Relaxed structures: P63/mmc Co(10-11) on Fm-3m CaO(100)

3 cells of Co(10-11) on 3 of CaO(100), with [2-1-1-3] along [001]; the film is strained by +4.4% and −1.6% in the plane and −1.5% along its normal. The learned potential PET-MAD placed the film on the substrate, for up to three pairs of terminations. DFT then relaxed up to 6 Å on each side of the interface, with the rest of the substrate held and the rest of the film rigid, and the same atoms of each slab alone.

The interface (Ca24Co42O24), relaxed in r2SCAN+rVV10:
90
Lattice="3.3892 3.3892 0 -6.7783 3.3892 0 0 0 44.8" pbc="T T F"
Ca -1.694 1.692 7.078
O -3.39 3.386 7.109
O -0.001 3.386 7.109
Ca -5.083 5.081 7.078
Ca -1.694 5.081 7.078
O -3.39 6.775 7.109
Ca -3.389 3.388 9.444
Ca 0.001 3.388 9.444
Ca -3.389 6.777 9.444
O -1.695 1.694 9.454
O 1.694 1.694 9.454
O -1.695 5.084 9.454
O 0 0 11.835
Ca -1.695 1.695 11.835
Ca 1.695 1.695 11.835
O -3.389 3.389 11.835
O 0 3.389 11.835
Ca -1.695 5.084 11.835
Ca 0 0 14.232
O -1.695 1.695 14.232
O 1.695 1.695 14.232
Ca -3.389 3.389 14.232
Ca 0 3.389 14.232
O -1.695 5.084 14.232
O 0 0 16.628
Ca -1.695 1.695 16.628
Ca 1.695 1.695 16.628
O -3.389 3.389 16.628
O 0 3.389 16.628
Ca -1.695 5.084 16.628
Ca 0 0 19.025
O -1.695 1.695 19.025
O 1.695 1.695 19.025
Ca -3.389 3.389 19.025
Ca 0 3.389 19.025
O -1.695 5.084 19.025
O -0.034 0.024 21.427
Ca -1.722 1.706 21.393
Ca 1.664 1.715 21.414
O -3.432 3.43 21.396
O -0.014 3.387 21.402
Ca -1.724 5.111 21.384
O -1.765 5.148 23.646
O -1.766 1.73 23.679
Ca -0.049 0.029 23.824
Ca -3.389 3.404 23.762
Ca -0.113 3.458 23.774
O 1.615 1.746 23.952
Co 1.583 1.789 25.961
Co -4.145 2.928 26.506
Co 0.662 4.231 26.483
Co -1.429 2.839 26.649
Co -2.736 5.012 26.66
Co -0.367 0.541 26.755
Co 0.316 2.44 28.166
Co -0.906 4.642 28.224
Co -5.403 3.62 28.251
Co -2.955 3.47 28.531
Co -4.11 5.716 28.495
Co -1.832 1.252 28.596
Co -0.053 0.788 30.068
Co -1.161 3.061 30.085
Co -2.326 5.305 30.079
Co -3.281 1.867 30.432
Co 1.246 2.985 30.415
Co -4.401 4.122 30.42
Co -1.472 1.436 31.961
Co -2.601 3.696 31.961
Co -3.731 5.955 31.961
Co 0.924 1.353 32.27
Co -4.724 2.482 32.27
Co -0.205 3.612 32.27
Co -2.913 2.065 33.817
Co 1.606 3.195 33.817
Co -4.042 4.325 33.817
Co -0.517 1.982 34.127
Co -6.166 3.111 34.127
Co -1.646 4.241 34.127
Co 1.295 1.564 35.673
Co -4.354 2.694 35.673
Co 0.165 3.824 35.673
Co -1.958 2.611 35.983
Co 2.561 3.74 35.983
Co -3.088 4.87 35.983
Co -0.146 2.193 37.529
Co -5.795 3.323 37.529
Co -1.276 4.453 37.529
Co -3.399 3.24 37.839
Co 1.12 4.369 37.839
Co -4.529 5.499 37.839

The strained slab of P63/mmc Co(10-11) alone (Co42), relaxed in r2SCAN+rVV10:
42
Lattice="3.3892 3.3892 0 -6.7783 3.3892 0 0 0 25.6" pbc="T T F"
Co 1.612 1.839 7.086
Co -4.036 2.969 7.086
Co 0.483 4.099 7.086
Co -0.449 0.657 7.379
Co -1.578 2.917 7.379
Co -2.708 5.176 7.379
Co 0.182 2.461 8.913
Co -5.466 3.591 8.913
Co -0.948 4.721 8.912
Co -1.919 1.257 9.228
Co -3.049 3.516 9.228
Co -4.179 5.776 9.228
Co -0.125 0.831 10.769
Co -1.255 3.09 10.769
Co -2.385 5.35 10.769
Co -3.348 1.898 11.108
Co 1.17 3.028 11.108
Co -4.478 4.158 11.108
Co -1.55 1.473 12.645
Co -2.68 3.733 12.645
Co -3.809 5.992 12.645
Co 0.846 1.39 12.955
Co -4.803 2.519 12.955
Co -0.284 3.649 12.955
Co -2.991 2.102 14.501
Co 1.528 3.232 14.501
Co -4.121 4.362 14.501
Co -0.595 2.019 14.811
Co -6.244 3.148 14.811
Co -1.725 4.278 14.811
Co 1.216 1.601 16.358
Co -4.432 2.731 16.358
Co 0.087 3.861 16.358
Co -2.037 2.648 16.667
Co 2.482 3.777 16.667
Co -3.166 4.907 16.667
Co -0.225 2.23 18.213
Co -5.873 3.36 18.213
Co -1.355 4.49 18.213
Co -3.478 3.277 18.523
Co 1.041 4.406 18.523
Co -4.607 5.536 18.523
